Relaxed structures: Fm-3m LiI(100) on Fm-3m Li2Se(111)

5 cells of LiI(100) on 6 of Li2Se(111), with [011] along [10-1]; the film is strained by +3.6% and −0.3% in the plane and −0.9% along its normal. The learned potential PET-MAD placed the film on the substrate, for up to three pairs of terminations. DFT then relaxed up to 6 Å on each side of the interface, with the rest of the substrate held and the rest of the film rigid, and the same atoms of each slab alone.

The interface (35 I, 107 Li and 36 Se atoms), relaxed in r2SCAN+rVV10:
178
Lattice="4.2101 0 0 0 21.8761 0 0 0 53.76" pbc="T T F"
Li 0.002 0.001 7.311
Li 2.107 3.648 7.311
Li 0.002 7.293 7.311
Li 2.107 10.94 7.311
Li 0.002 14.586 7.311
Li 2.107 18.232 7.311
Se 2.106 1.215 7.985
Se 0.001 4.861 7.985
Se 2.106 8.507 7.985
Se 0.001 12.153 7.985
Se 2.106 15.799 7.985
Se 0.001 19.445 7.985
Li 0.004 2.435 8.882
Li 2.109 6.081 8.882
Li 0.004 9.727 8.882
Li 2.109 13.373 8.882
Li 0.004 17.019 8.882
Li 2.109 20.665 8.882
Li 2.104 1.214 10.573
Li 4.209 4.86 10.573
Li 2.104 8.506 10.573
Li 4.209 12.152 10.573
Li 2.104 15.798 10.573
Li 4.209 19.444 10.573
Se 4.207 2.43 11.445
Se 2.102 6.076 11.445
Se 4.207 9.722 11.445
Se 2.102 13.368 11.445
Se 4.207 17.014 11.445
Se 2.102 20.66 11.445
Li 0 0 12.286
Li 2.105 3.646 12.286
Li 0 7.292 12.286
Li 2.105 10.938 12.286
Li 0 14.584 12.286
Li 2.105 18.23 12.286
Li 0 2.431 14.005
Li 2.105 6.077 14.005
Li 0 9.723 14.005
Li 2.105 13.369 14.005
Li 0 17.015 14.005
Li 2.105 20.661 14.005
Se 0 0 14.864
Se 2.105 3.646 14.864
Se 0 7.292 14.864
Se 2.105 10.938 14.864
Se 0 14.584 14.864
Se 2.105 18.23 14.864
Li 2.105 1.215 15.724
Li 0 4.861 15.724
Li 2.105 8.507 15.724
Li 0 12.153 15.724
Li 2.105 15.799 15.724
Li 0 19.445 15.724
Li 0 0 17.442
Li 2.105 3.646 17.442
Li 0 7.292 17.442
Li 2.105 10.938 17.442
Li 0 14.584 17.442
Li 2.105 18.23 17.442
Se 2.105 1.215 18.302
Se 0 4.861 18.302
Se 2.105 8.507 18.302
Se 0 12.153 18.302
Se 2.105 15.799 18.302
Se 0 19.445 18.302
Li 0 2.431 19.161
Li 2.105 6.077 19.161
Li 0 9.723 19.161
Li 2.105 13.369 19.161
Li 0 17.015 19.161
Li 2.105 20.661 19.161
Li 2.105 1.215 20.88
Li 0 4.861 20.88
Li 2.105 8.507 20.88
Li 0 12.153 20.88
Li 2.105 15.799 20.88
Li 0 19.445 20.88
Se 0.01 2.432 21.745
Se 0.003 9.707 21.75
Se 2.103 13.362 21.688
Se 0.012 17.012 21.682
Se 2.1 20.663 21.722
Se 2.089 6.091 21.807
Li 4.206 14.597 22.544
Li 2.124 3.625 22.645
Li 2.11 10.963 22.579
Li 2.126 18.219 22.566
Li 4.201 21.845 22.629
Li 4.183 7.302 22.657
Li 2.109 13.435 24.224
Li 0.035 17.005 24.23
Li 0.023 2.353 24.335
Li 4.191 9.797 24.303
Li 2.107 20.6 24.309
Li 2.085 6.055 24.415
Se 2.137 11.028 25.136
Se 4.198 14.61 25.083
Se 2.168 18.168 25.099
Se 2.167 3.602 25.224
Se 4.18 21.794 25.219
Se 4.103 7.339 25.405
Li 0.05 12.252 25.818
Li 2.09 15.763 25.875
Li 0.074 19.32 25.929
Li 2.07 1.129 25.998
Li 0.075 4.782 26.003
Li 1.971 8.718 26.004
Li 3.842 7.255 28.009
I 0.89 9.773 28.74
I 1.77 14.28 28.695
I 1.348 1.127 28.828
I 1.451 5.361 28.777
I 0.958 18.724 28.784
Li 3.379 3.136 29.001
Li 3.898 16.139 29.039
Li 3.164 20.719 28.972
Li 2.918 11.63 29.051
Li 1.397 14.203 31.729
Li 1.198 18.672 31.73
Li 1.306 1.151 31.797
I 3.444 3.294 31.802
Li 1.248 5.556 31.759
I 3.318 7.63 31.784
Li 1.173 9.643 31.762
I 3.443 12.036 31.759
I 3.431 16.427 31.788
I 3.319 20.824 31.81
I 1.28 1.092 34.726
Li 3.385 3.28 34.726
I 1.28 5.468 34.726
Li 3.385 7.655 34.726
I 1.28 9.843 34.726
Li 3.385 12.03 34.726
I 1.28 14.218 34.726
Li 3.385 16.406 34.726
I 1.28 18.593 34.726
Li 3.385 20.781 34.726
Li 1.28 1.092 37.684
I 3.385 3.28 37.684
Li 1.28 5.468 37.684
I 3.385 7.655 37.684
Li 1.28 9.843 37.684
I 3.385 12.03 37.684
Li 1.28 14.218 37.684
I 3.385 16.406 37.684
Li 1.28 18.593 37.684
I 3.385 20.781 37.684
I 1.28 1.092 40.643
Li 3.385 3.28 40.643
I 1.28 5.468 40.643
Li 3.385 7.655 40.643
I 1.28 9.843 40.643
Li 3.385 12.03 40.643
I 1.28 14.218 40.643
Li 3.385 16.406 40.643
I 1.28 18.593 40.643
Li 3.385 20.781 40.643
I 3.386 3.277 43.532
I 3.386 7.652 43.532
I 3.386 12.027 43.532
I 3.386 16.402 43.532
I 3.386 20.778 43.532
Li 1.294 1.101 43.655
Li 1.294 5.476 43.655
Li 1.294 9.851 43.655
Li 1.294 14.227 43.655
Li 1.294 18.602 43.655
Li 3.392 3.284 46.314
Li 3.392 7.659 46.314
Li 3.392 12.034 46.314
Li 3.392 16.409 46.314
Li 3.392 20.784 46.314
I 1.286 1.089 46.562
I 1.286 5.464 46.562
I 1.286 9.839 46.562
I 1.286 14.215 46.562
I 1.286 18.59 46.562

The strained slab of Fm-3m LiI(100) alone (35 I and 35 Li atoms), relaxed in r2SCAN+rVV10:
70
Lattice="4.2101 0 0 0 21.8761 0 0 0 32" pbc="T T F"
I 1.298 1.087 7.123
I 1.298 5.462 7.123
I 1.298 9.837 7.123
I 1.298 14.213 7.123
I 1.298 18.588 7.123
Li 3.403 3.278 7.37
Li 3.403 7.653 7.37
Li 3.403 12.028 7.37
Li 3.403 16.404 7.37
Li 3.403 20.779 7.37
Li 1.294 1.09 10.031
Li 1.294 5.466 10.031
Li 1.294 9.841 10.031
Li 1.294 14.216 10.031
Li 1.294 18.591 10.031
I 3.4 3.276 10.152
I 3.4 7.652 10.152
I 3.4 12.027 10.152
I 3.4 16.402 10.152
I 3.4 20.777 10.152
I 1.293 1.091 13.041
Li 3.398 3.278 13.041
I 1.293 5.466 13.041
Li 3.398 7.654 13.041
I 1.293 9.841 13.041
Li 3.398 12.029 13.041
I 1.293 14.216 13.041
Li 3.398 16.404 13.041
I 1.293 18.592 13.041
Li 3.398 20.779 13.041
Li 1.293 1.091 15.999
I 3.398 3.278 15.999
Li 1.293 5.466 15.999
I 3.398 7.654 15.999
Li 1.293 9.841 15.999
I 3.398 12.029 15.999
Li 1.293 14.216 15.999
I 3.398 16.404 15.999
Li 1.293 18.592 15.999
I 3.398 20.779 15.999
I 1.293 1.091 18.958
Li 3.398 3.278 18.958
I 1.293 5.466 18.958
Li 3.398 7.654 18.958
I 1.293 9.841 18.958
Li 3.398 12.029 18.958
I 1.293 14.216 18.958
Li 3.398 16.404 18.958
I 1.293 18.592 18.958
Li 3.398 20.779 18.958
I 3.399 3.275 21.848
I 3.399 7.65 21.848
I 3.399 12.026 21.848
I 3.399 16.401 21.848
I 3.399 20.776 21.848
Li 1.307 1.099 21.97
Li 1.307 5.474 21.97
Li 1.307 9.85 21.97
Li 1.307 14.225 21.97
Li 1.307 18.6 21.97
Li 3.405 3.282 24.629
Li 3.405 7.657 24.629
Li 3.405 12.032 24.629
Li 3.405 16.408 24.629
Li 3.405 20.783 24.629
I 1.299 1.087 24.877
I 1.299 5.463 24.877
I 1.299 9.838 24.877
I 1.299 14.213 24.877
I 1.299 18.588 24.877
